Relaxed structures from a DFT study of one P atom on free-standing monolayer h-BN with a single N vacancy; the relaxed defect's two sides differ

They can include metastable forms, forms that only their symmetry keeps from distorting, and reference structures, such as a clean host or a free molecule. Many lattices were held, and may come from another functional. Learned potentials proposed many of the starting structures, and made any amorphous part.

A sheet (36 B, 35 N and 1 P atoms), relaxed in r2SCAN+rVV10:
72
Lattice="14.9898 0 0 -7.4949 12.9816 0 0 0 14" pbc="T T F"
N 7.494 4.327 6.047
N 7.493 0 6.097
B 6.246 0.722 6.121
B 8.741 0.722 6.117
N 6.245 2.164 6.091
N 8.743 2.164 6.088
B 4.996 2.886 6.142
B 7.494 2.885 6.064
B 9.991 2.886 6.14
N 4.995 4.328 6.089
N 9.992 4.328 6.091
B 3.747 5.05 6.12
B 6.244 5.049 6.061
B 8.743 5.049 6.064
B 11.241 5.05 6.122
N -3.748 6.491 6.102
N -1.25 6.489 6.143
N 1.247 6.489 6.141
N 3.745 6.491 6.094
N 6.244 6.491 6.083
N 8.743 6.491 6.088
B -2.499 7.212 6.124
B -0.001 7.212 6.134
B 2.497 7.212 6.118
B 4.994 7.211 6.112
B 7.494 7.211 6.134
B 9.993 7.211 6.12
N -2.501 8.656 6.141
N -0.001 8.655 6.116
N 2.498 8.657 6.134
B -1.251 9.376 6.133
B 1.248 9.376 6.129
N -1.253 10.818 6.139
N 1.25 10.819 6.134
B -0.001 11.539 6.118
N 5 0 6.205
N 9.988 0 6.197
N -2.502 4.331 6.204
N 2.499 4.331 6.206
B -1.25 5.047 6.222
B 1.247 5.047 6.223
N -4.995 8.651 6.201
N 4.993 8.651 6.191
B -3.75 9.377 6.219
B 3.747 9.377 6.21
B -2.501 11.54 6.22
B 2.499 11.54 6.212
B 3.762 0.724 6.346
B 11.225 0.724 6.339
N 3.752 2.168 6.278
N 11.235 2.167 6.273
B 2.507 2.898 6.348
B 12.48 2.898 6.343
N -0.001 4.322 6.319
N 7.494 8.648 6.265
B 6.238 9.361 6.332
B 8.749 9.361 6.338
N -3.753 10.821 6.315
N 3.751 10.821 6.305
B -0.001 2.893 6.541
B -4.991 11.535 6.538
B 4.988 11.535 6.53
N 2.535 0.008 6.608
N 12.452 0.008 6.601
N 1.274 2.193 6.61
N 13.714 2.192 6.606
N 6.232 10.782 6.596
N 8.755 10.782 6.601
B 7.493 11.388 6.95
B 1.378 0.796 6.957
B 13.608 0.796 6.953
P 7.492 12.979 7.953

A sheet (36 B, 35 N and 1 P atoms), relaxed in r2SCAN+rVV10:
72
Lattice="14.9898 0 0 -7.4949 12.9816 0 0 0 14" pbc="T T F"
N -1.239 2.205 5.949
B 12.497 2.896 6.006
B -0.009 2.958 6.02
N -2.497 4.34 5.982
N -0.001 4.386 6.015
B 11.24 5.039 6.027
B -1.253 5.081 5.995
N -1.245 6.519 6.035
N 11.243 6.481 6.009
B -2.499 7.219 6.023
N 9.993 8.618 6.031
B 13.923 0.775 6.057
N 11.268 2.151 6.113
N 9.994 4.304 6.103
B 0.01 7.236 6.138
B 9.989 7.179 6.056
N -2.495 8.661 6.056
B -3.754 9.357 6.058
N -3.759 10.804 6.143
B 11.34 0.713 6.24
N 1.178 2.197 6.196
B 10.004 2.861 6.162
B 8.738 5.015 6.179
B 1.251 5.078 6.156
N 1.261 6.521 6.198
N 8.739 6.458 6.154
N 0.014 8.678 6.2
B 8.741 9.303 6.196
B -1.244 9.386 6.163
N 10.056 0.005 6.336
N 12.652 0.011 6.282
B 8.772 0.708 6.33
N 8.748 2.146 6.276
B 2.431 2.869 6.326
B 7.484 2.855 6.327
N 2.478 4.324 6.269
N 7.485 4.296 6.288
B 3.73 5.037 6.347
B 6.23 5.013 6.347
B 2.512 7.231 6.322
B 7.49 7.17 6.294
B 1.272 9.393 6.317
N 8.75 10.723 6.307
N -1.249 10.828 6.255
B -5.02 11.459 6.291
B -2.514 11.531 6.279
B 0.016 11.541 6.332
B 6.215 0.702 6.412
B 0.787 0.774 6.374
N 6.218 2.139 6.415
B 4.954 2.851 6.432
N 4.972 4.295 6.388
N 3.75 6.488 6.367
N 6.24 6.457 6.365
B 5.004 7.203 6.415
N 7.499 8.607 6.372
N 2.526 8.676 6.385
N 1.283 10.834 6.356
B 2.555 11.548 6.398
N -2.566 12.967 6.434
N -0.001 12.979 6.372
B 3.649 0.696 6.52
N 3.68 2.129 6.483
N 5.023 8.652 6.502
B 3.784 9.393 6.484
N 3.822 10.843 6.498
N -5.168 12.899 6.545
B 6.281 9.363 6.567
B 5.104 11.561 6.558
N 6.328 10.81 6.819
B 7.662 11.384 6.973
P -6.438 12.826 8.051
